Relaxed structures: Ni5Ga3 with Zn on 2 of 15 Ni sites

The cell and atoms relaxed within their starting symmetry. The learned potential PET-MAD chose the sites of any additives.

The crystal (Ga9Ni13Zn2), relaxed in r2SCAN:
{"group": "C2/m", "cell": {"a": 10.783, "b": 6.466, "c": 8.524, "beta": 108.35}, "sites": [["Ga", "2b", 0, 0.5, 0], ["Ga", "4i", 0.0795, 0.5, 0.3456], ["Ga", "4i", 0.0826, 0, 0.3104], ["Ga", "4i", 0.1664, 0, 0.6676], ["Ga", "4i", 0.2331, 0, 0.0065], ["Ni", "2a", 0, 0, 0], ["Ni", "4f", 0.25, 0.25, 0.5], ["Ni", "4h", 0, 0.2254, 0.5], ["Ni", "8j", 0.0838, 0.2635, 0.8356], ["Ni", "8j", 0.1661, 0.2734, 0.1657], ["Zn", "4i", 0.1681, 0.5, 0.6664]]}
